Crystal record: YTi2Fe3 (P4/mmm)

This crystal was built from YTi2Ru3 (P4/mmm; itself a constructed crystal) by replacing Ru by Fe.

We optimised the atoms and lattice with plane-wave r2SCAN in our DFT code, keeping the symmetry. We then ran PBEsol+SOC (VASP) on the result. For comparison we relaxed it with the hybrid HSE06 (our DFT code) and PBEsol (our DFT code).

Computing times, on virtual CPUs of a shared AMD EPYC server
Method | k-points | One run
r2SCAN (our DFT code) | 13×13×4 | 39 s on 1 CPU
r2SCAN (VASP) | 13×13×4 | not given
PBEsol (our DFT code) | 13×13×4 | 31 s on 1 CPU
PBEsol+SOC (VASP) | 13×13×4 | not given
r2SCAN (our DFT code, second run) | 13×13×4 | 24 s on 1 CPU
mBEEF (VASP) | 13×13×4 | not given
HSE06 (our DFT code) | 11×11×3 | 26 s on 4 CPUs
One run is the wall time to compute the 6-atom cell from scratch, at fixed geometry with those k-points, plus any analysis of its bands, orbitals and charges, which differs between methods.

The properties listed below are for a state with no moment on Fe. HSE06 tends to make a metal's bands too wide and its moments too large, so a GGA is often nearer to measurement. The density of states is a broadened average over interpolated bands, and can be 20% or more from the value at the Fermi level itself.

Property | Method and value
Formation energy (eV/atom) | r2SCAN gives 0.082, HSE06 gives 0.308, PBEsol gives −0.179
Volume per atom (Å³) | r2SCAN gives 14.33, HSE06 gives 14.28, PBEsol gives 13.98
Bulk modulus (GPa) | HSE06 gives 160, PBEsol gives 159
Density of states at E_F (states/eV per atom) | r2SCAN gives 0.44, HSE06 gives 0.24, PBEsol gives 0.81, PBEsol+SOC gives 0.83
Shear modulus (GPa) | HSE06 gives 103, PBEsol gives 64
Debye temperature from elasticity (K) | HSE06 gives 529, PBEsol gives 420
Highest phonon at Γ (cm⁻¹) | r2SCAN gives 365, HSE06 gives 380, PBEsol gives 352

It has no band gap in r2SCAN. It has none in HSE06 either.

At 0 K, r2SCAN finds no imaginary vibration at the zone centre. In r2SCAN it is unstable against its elements.

The crystal is tetragonal (P4/mmm). Its primitive cell in POSCAR format:
YTi2Fe3
1.0
3.0313 0 0
0 3.0313 0
0 0 9.3599
Ti Y Fe
2 1 3
Direct
0 0 0.3428
0 0 0.6572
0 0 0
0.5 0.5 0.5
0.5 0.5 0.2003
0.5 0.5 0.7997